Relaxed structures: KH3Cu2S2O10

In KH3Cu2S2O10, one Cu atom in 4 was replaced by Li or Au. All runs used one cell of 36 atoms, in which the atoms and the lattice relaxed.

KH3Cu2S2O10 (C2/m), spin-polarized, relaxed in r2SCAN+D3(BJ):
{"group": "C2/m", "cell": {"a": 8.922, "b": 6.206, "c": 7.636, "beta": 118.18}, "sites": [["Cu", "4f", 0.25, 0.25, 0.5], ["H", "2c", 0, 0, 0.5], ["H", "4i", 0.2024, 0, 0.7183], ["K", "2a", 0, 0, 0], ["O", "4i", 0.1535, 0, 0.5734], ["O", "4i", 0.1833, 0.5, 0.6855], ["O", "4i", 0.1883, 0.5, 0.0045], ["O", "8j", 0.0298, 0.3029, 0.2682], ["S", "4i", 0.0801, 0.5, 0.7904]]}

Li substituting for Cu in KH3Cu2S2O10 (C2/m), 1 in 4, spin-polarized, relaxed in r2SCAN:
36
Lattice="-0.0692 -6.2256 0.08 0.9787 3.0371 6.7802 -8.9171 -0.1042 -0.261" pbc="T T T"
K -4.493 -3.165 -0.09
O -6.09 -0.122 -0.144
O -1.771 -3.013 0.045
K 0 0 0
S -5.933 -0.07 1.301
S -1.537 -3.081 1.481
H -7.286 -3.241 1.615
O -5.182 -1.306 1.728
O -5.214 -5.081 1.764
O -0.856 -4.307 1.884
O -0.772 -1.864 1.9
H -2.817 -0.106 1.853
O -7.246 -0.037 1.974
O -2.888 -3.047 2.195
O -7.382 -3.208 2.587
O -2.936 -0.095 2.82
H -6.465 -3.198 3.005
Cu -4.004 -1.646 3.3
Cu -3.969 1.466 3.26
Cu 0.455 -1.594 3.43
Li 0.489 1.519 3.39
H -1.542 -0.095 3.594
O -5.072 -3.198 3.779
O -0.625 -0.084 4.012
O -5.12 -0.246 4.404
O -0.762 -3.256 4.626
H -5.191 -3.186 4.746
O -7.236 -1.429 4.699
O -7.151 1.014 4.715
O -2.794 1.788 4.835
O -2.826 -1.987 4.871
H -0.722 -0.052 4.984
S -6.471 -0.211 5.118
S -2.075 -3.223 5.298
O -6.237 -0.28 6.554
O -1.918 -3.171 6.744

Li substituting for Cu in KH3Cu2S2O10 (C2/m), 1 in 4, spin-polarized, relaxed in PBEsol (doubtful):
36
Lattice="-0.0219 -6.2507 0.0812 0.7913 3.0408 6.6288 -9.099 -0.0316 -0.0149" pbc="T T T"
K -4.56 -3.141 0.033
K 0 0 0
O -2.878 -6.241 0.097
O -7.38 -3.239 0.095
S -1.531 -3.142 1.426
S -6.075 -0.021 1.422
O -5.261 -5.048 1.846
O -0.766 -4.338 1.803
H -7.552 -3.138 1.767
O -0.761 -1.879 1.828
O -5.318 -1.271 1.819
H -3.053 -0.068 1.903
O -2.853 -3.128 2.115
O -7.367 0.042 2.125
O -7.604 -3.112 2.77
O -3.15 -0.065 2.894
H -6.656 -3.092 3.145
Cu -4.165 -1.621 3.348
Cu -4.154 1.505 3.307
Li 0.396 1.52 3.314
Cu 0.385 -1.605 3.355
H -1.674 -0.15 3.55
O -5.18 -3.177 3.801
O -0.725 -0.129 3.925
O -0.963 -3.284 4.57
O -5.477 -0.113 4.58
H -5.277 -3.174 4.792
O -3.069 1.807 4.849
O -3.012 -1.971 4.876
O -7.569 -1.363 4.867
H -0.777 -0.103 4.928
O -7.563 1.097 4.892
S -2.254 -3.221 5.273
S -6.799 -0.1 5.269
O -0.949 -0.003 6.6
O -5.452 2.999 6.598

Li substituting for Cu in KH3Cu2S2O10 (C2/m), 1 in 4, spin-polarized, relaxed in r2SCAN+D3(BJ):
36
Lattice="-0.06 -6.1782 0.07 0.9821 3.0229 6.7354 -8.8737 -0.0913 -0.2755" pbc="T T T"
O -6.065 -0.107 -0.175
K -4.467 -3.135 -0.103
O -1.755 -3.003 0.018
K 0 0 0
S -5.907 -0.058 1.27
S -1.521 -3.068 1.454
H -7.231 -3.199 1.577
O -5.182 -5.023 1.724
O -5.159 -1.292 1.698
H -2.79 -0.092 1.81
O -0.838 -4.289 1.86
O -0.765 -1.848 1.872
O -7.22 -0.024 1.942
O -2.873 -3.036 2.166
O -7.334 -3.172 2.549
O -2.907 -0.084 2.777
H -6.42 -3.164 2.976
Cu -3.946 1.466 3.23
Cu -3.976 -1.623 3.265
Cu 0.461 -1.578 3.403
Li 0.491 1.511 3.368
H -1.531 -0.083 3.554
O -5.044 -3.163 3.753
O -0.617 -0.075 3.981
O -5.079 -0.211 4.364
O -0.732 -3.223 4.588
H -5.161 -3.154 4.72
O -7.187 -1.399 4.658
O -7.113 1.042 4.67
O -2.792 -1.955 4.832
O -2.77 1.776 4.806
H -0.72 -0.047 4.953
S -6.43 -0.179 5.076
S -2.044 -3.189 5.26
O -6.197 -0.243 6.512
O -1.887 -3.139 6.705

Au substituting for Cu in KH3Cu2S2O10 (C2/m), 1 in 4, spin-polarized, relaxed in r2SCAN:
36
Lattice="0.1308 -6.3907 -0.0082 0.7091 3.1906 6.7338 -9.2216 0.1912 -0.0006" pbc="T T T"
K -4.545 -3.1 -0.004
K 0 0 0
O -2.909 -6.268 0.059
O -7.271 -3.196 0.058
S -1.568 -3.109 1.365
S -6.062 0.036 1.381
O -0.841 -4.392 1.635
O -5.219 -5.103 1.826
O -0.73 -1.944 1.79
O -5.238 -1.161 1.779
H -7.54 -2.906 1.883
H -2.974 0.1 1.879
O -7.378 -0.05 2.016
O -2.842 -3.103 2.128
O -7.621 -2.891 2.859
O -3.059 0.083 2.86
H -2.099 0.012 3.279
H -6.283 -3.021 3.446
Cu 0.42 -1.6 3.363
Cu -4.191 -1.504 3.362
Au 0.355 1.595 3.367
Cu -4.256 1.691 3.367
O -5.323 -3.092 3.865
O -0.761 -0.117 3.866
O -5.539 0.094 4.597
O -1.004 -2.959 4.709
H -5.408 -3.109 4.846
H -0.842 -0.103 4.842
O -3.144 -1.848 4.946
O -7.651 -1.064 4.935
O -3.162 2.094 4.899
O -7.54 1.383 5.09
S -2.32 -3.045 5.344
S -6.814 0.1 5.36
O -1.111 0.187 6.667
O -5.473 3.26 6.666

Au substituting for Cu in KH3Cu2S2O10 (C2/m), 1 in 4, spin-polarized, relaxed in PBEsol:
36
Lattice="0.0682 -6.4427 -0.0855 0.6668 3.3041 6.652 -9.3322 0.1 0.1154" pbc="T T T"
K -4.632 -3.171 0.015
K 0 0 0
O -7.475 -3.122 0.17
O -2.93 0.04 0.171
S -1.565 -3.169 1.303
S -6.198 0.016 1.4
O -0.754 -4.463 1.613
O -5.416 -5.172 1.745
O -0.743 -1.983 1.669
O -5.354 -1.19 1.74
H -3.121 0.097 1.807
H -7.748 -3.043 1.92
O -2.829 -3.198 2.058
O -7.505 -0.093 2.086
O -3.177 0.095 2.817
O -7.833 -3.052 2.917
H -2.213 0.076 3.187
Cu 0.368 -1.569 3.283
Cu -4.299 -1.519 3.341
Au 0.333 1.652 3.326
Cu -4.333 1.702 3.384
H -6.384 -3.115 3.495
O -0.764 0.013 3.765
O -5.42 -3.133 3.865
O -1.092 -2.946 4.596
O -5.768 0.159 4.624
H -0.849 0.004 4.762
H -5.476 -3.135 4.875
O -3.243 -1.849 4.942
O -3.181 2.133 4.937
O -7.854 -1.056 5.013
O -7.843 1.424 5.069
S -2.399 -3.054 5.282
S -7.032 0.13 5.379
O -5.667 -3.078 6.511
O -1.122 0.083 6.512

Au substituting for Cu in KH3Cu2S2O10 (C2/m), 1 in 4, spin-polarized, relaxed in r2SCAN+D3(BJ):
36
Lattice="0.1242 -6.3484 -0.0102 0.723 3.1726 6.689 -9.173 0.1814 -0.0206" pbc="T T T"
K -4.524 -3.084 -0.015
K 0 0 0
O -2.892 -6.231 0.071
O -7.23 -3.191 0.06
S -1.561 -3.084 1.34
S -6.034 0.032 1.347
O -0.837 -4.369 1.605
O -5.211 -1.164 1.745
O -5.205 -5.065 1.791
H -7.484 -2.898 1.836
O -0.721 -1.924 1.763
H -2.949 0.101 1.846
O -7.351 -0.058 1.981
O -2.832 -3.077 2.106
O -7.566 -2.883 2.812
O -3.038 0.086 2.828
Cu 0.424 -1.588 3.339
Cu -4.163 -1.497 3.329
H -2.077 0.016 3.255
Au 0.362 1.586 3.345
Cu -4.225 1.677 3.334
H -6.249 -3.01 3.404
O -5.288 -3.08 3.83
O -0.759 -0.112 3.846
O -5.494 0.082 4.552
O -0.975 -2.937 4.678
H -5.376 -3.096 4.813
H -0.842 -0.096 4.823
O -3.115 -1.831 4.913
O -7.605 -1.071 4.895
O -3.121 2.071 4.868
O -7.489 1.375 5.053
S -2.292 -3.027 5.311
S -6.765 0.089 5.318
O -1.095 0.197 6.599
O -5.434 3.236 6.588
